Relaxed structures: R-3m RbErS2(0001) on P4/nmm PbClF(001)

6 cells of RbErS2(0001) on 5 of PbClF(001), with [11-20] along [100]; the film is strained by +2.2% and −1.7% in the plane and −0.2% along its normal. The learned potential PET-MAD placed the film on the substrate, for up to three pairs of terminations. DFT then relaxed up to 6 Å on each side of the interface, with the rest of the substrate held and the rest of the film rigid, and the same atoms of each slab alone.

The interface (30 Cl, 18 Er, 30 F, 30 Pb, 18 Rb and 36 S atoms), relaxed in r2SCAN+rVV10:
162
Lattice="4.0876 0 0 0 20.4379 0 0 0 60.48" pbc="T T F"
Cl 2.05 0.005 7.557
Cl 2.05 4.093 7.557
Cl 2.05 8.18 7.557
Cl 2.05 12.268 7.557
Cl 2.05 16.355 7.557
Pb 4.081 2.035 8.643
Pb 4.081 6.123 8.643
Pb 4.081 10.211 8.643
Pb 4.081 14.298 8.643
Pb 4.081 18.386 8.643
F 0.001 0.006 10.139
F 2.046 2.047 10.135
F 0.001 4.093 10.139
F 2.046 6.135 10.135
F 0.001 8.181 10.139
F 2.046 10.223 10.135
F 0.001 12.268 10.139
F 2.046 14.31 10.135
F 0.001 16.356 10.139
F 2.046 18.398 10.135
Pb 2.044 0.002 11.621
Pb 2.044 4.089 11.621
Pb 2.044 8.177 11.621
Pb 2.044 12.264 11.621
Pb 2.044 16.352 11.621
Cl 0 2.044 12.688
Cl 0 6.131 12.688
Cl 0 10.219 12.688
Cl 0 14.306 12.688
Cl 0 18.394 12.688
Cl 2.044 0 14.829
Cl 2.044 4.088 14.829
Cl 2.044 8.175 14.829
Cl 2.044 12.263 14.829
Cl 2.044 16.35 14.829
Pb 0 2.044 15.874
Pb 0 6.131 15.874
Pb 0 10.219 15.874
Pb 0 14.306 15.874
Pb 0 18.394 15.874
F 0 0 17.355
F 2.044 2.044 17.355
F 0 4.088 17.355
F 2.044 6.131 17.355
F 0 8.175 17.355
F 2.044 10.219 17.355
F 0 12.263 17.355
F 2.044 14.306 17.355
F 0 16.35 17.355
F 2.044 18.394 17.355
Pb 2.044 0 18.837
Pb 2.044 4.088 18.837
Pb 2.044 8.175 18.837
Pb 2.044 12.263 18.837
Pb 2.044 16.35 18.837
Cl 0 2.044 19.882
Cl 0 6.131 19.882
Cl 0 10.219 19.882
Cl 0 14.306 19.882
Cl 0 18.394 19.882
Cl 2.044 0 22.023
Cl 2.044 4.088 22.023
Cl 2.044 8.175 22.023
Cl 2.044 12.263 22.023
Cl 2.044 16.35 22.023
Pb 0 6.132 23.021
Pb 0 2.031 23.062
Pb 0 10.231 23.065
Pb 0 14.305 23.05
Pb 4.087 18.396 23.053
F 0 4.08 24.533
F 2.045 6.133 24.533
F 4.087 8.18 24.539
F 0.001 16.352 24.532
F 2.045 2.019 24.565
F 2.044 10.237 24.566
F 0.002 12.27 24.582
F 2.044 14.294 24.556
F 2.043 18.411 24.561
F 0 20.43 24.586
Pb 2.044 4.108 25.975
Pb 2.044 8.151 25.975
Pb 2.045 12.28 26.024
Pb 2.045 16.347 25.987
Pb 2.043 20.423 26.031
Cl 0 6.125 27.112
Cl 0.001 2.061 27.177
Cl 0.001 10.209 27.169
Cl 0.002 14.353 27.171
Cl 0.002 18.342 27.184
Rb 0.001 16.466 30.53
Rb 0.001 2.816 30.581
Rb 0.001 9.644 30.587
S 2.046 1.724 32.685
S 0.002 5.125 32.701
S 2.045 8.538 32.689
S 0.002 11.938 32.698
S 2.046 15.358 32.657
S 0.002 18.753 32.686
Er 0.002 0.587 34.121
Er 2.046 4.033 34.138
Er 0.002 7.402 34.124
Er 2.046 10.849 34.138
Er 0.002 14.222 34.104
Er 2.046 17.659 34.121
S 0.002 2.885 35.601
S 2.046 6.314 35.606
S 0.002 9.703 35.602
S 2.046 13.138 35.592
S 0.002 16.515 35.588
S 2.046 19.936 35.6
Rb 2.046 1.808 37.931
Rb 0.002 5.214 37.931
Rb 2.046 8.621 37.931
Rb 0.002 12.027 37.931
Rb 2.046 15.433 37.931
Rb 0.002 18.84 37.931
S 0.001 0.66 40.271
S 2.045 4.066 40.271
S 0.001 7.472 40.271
S 2.045 10.879 40.271
S 0.001 14.285 40.271
S 2.045 17.691 40.271
Er 0.002 2.944 41.726
Er 2.046 6.35 41.726
Er 0.002 9.756 41.726
Er 2.046 13.162 41.726
Er 0.002 16.569 41.726
Er 2.046 19.975 41.726
S 2.046 1.82 43.183
S 0.002 5.226 43.183
S 2.046 8.633 43.183
S 0.002 12.039 43.183
S 2.046 15.445 43.183
S 0.002 18.852 43.183
Rb 0.002 0.673 45.521
Rb 2.046 4.079 45.521
Rb 0.002 7.485 45.521
Rb 2.046 10.892 45.521
Rb 0.002 14.298 45.521
Rb 2.046 17.704 45.521
S 4.087 2.989 47.839
S 2.043 6.372 47.838
S 4.087 9.801 47.839
S 2.043 13.184 47.838
S 4.087 16.614 47.839
S 2.043 19.997 47.838
Er 2.041 1.84 49.327
Er 4.086 5.279 49.346
Er 2.041 8.652 49.327
Er 4.086 12.092 49.346
Er 2.041 15.465 49.327
Er 4.086 18.905 49.346
S 0.001 0.742 50.811
S 2.043 4.151 50.828
S 0.001 7.555 50.811
S 2.043 10.963 50.828
S 0.001 14.368 50.811
S 2.043 17.776 50.828
Rb 0 3.03 52.887
Rb 0 9.843 52.887
Rb 0 16.655 52.887

The strained slab of R-3m RbErS2(0001) alone (18 Er, 18 Rb and 36 S atoms), relaxed in r2SCAN+rVV10:
72
Lattice="4.0876 0 0 0 20.4379 0 0 0 35.84" pbc="T T F"
Rb 0.006 2.842 6.857
Rb 0.006 9.655 6.857
Rb 0.006 16.467 6.857
S 2.05 1.731 8.867
S 0.006 5.147 8.874
S 2.05 8.544 8.867
S 0.006 11.96 8.874
S 2.05 15.357 8.867
S 0.006 18.772 8.874
Er 0.006 0.597 10.324
Er 2.05 4.047 10.331
Er 0.006 7.41 10.324
Er 2.05 10.859 10.331
Er 0.006 14.223 10.324
Er 2.05 17.672 10.331
S 0.006 2.899 11.782
S 2.05 6.325 11.787
S 0.006 9.712 11.782
S 2.05 13.138 11.787
S 0.006 16.525 11.782
S 2.05 19.95 11.787
Rb 2.05 1.816 14.127
Rb 0.006 5.222 14.127
Rb 2.05 8.629 14.127
Rb 0.006 12.035 14.127
Rb 2.05 15.441 14.127
Rb 0.006 18.848 14.127
S 0.005 0.667 16.466
S 2.049 4.074 16.466
S 0.005 7.48 16.466
S 2.049 10.887 16.466
S 0.005 14.293 16.466
S 2.049 17.699 16.466
Er 0.006 2.951 17.922
Er 2.05 6.358 17.922
Er 0.006 9.764 17.922
Er 2.05 13.17 17.922
Er 0.006 16.577 17.922
Er 2.05 19.983 17.922
S 2.05 1.828 19.379
S 0.006 5.234 19.379
S 2.05 8.64 19.379
S 0.006 12.047 19.379
S 2.05 15.453 19.379
S 0.006 18.86 19.379
Rb 0.006 0.68 21.717
Rb 2.05 4.087 21.717
Rb 0.006 7.493 21.717
Rb 2.05 10.899 21.717
Rb 0.006 14.306 21.717
Rb 2.05 17.712 21.717
S 0.004 2.997 24.035
S 2.047 6.38 24.034
S 0.004 9.809 24.035
S 2.047 13.192 24.034
S 0.004 16.622 24.035
S 2.047 20.005 24.034
Er 2.046 1.848 25.523
Er 0.003 5.287 25.543
Er 2.046 8.66 25.523
Er 0.003 12.1 25.543
Er 2.046 15.473 25.523
Er 0.003 18.913 25.543
S 0.006 0.75 27.007
S 2.048 4.159 27.023
S 0.006 7.563 27.007
S 2.048 10.971 27.023
S 0.006 14.376 27.007
S 2.048 17.784 27.023
Rb 0.005 3.038 29.083
Rb 0.005 9.851 29.083
Rb 0.005 16.663 29.083
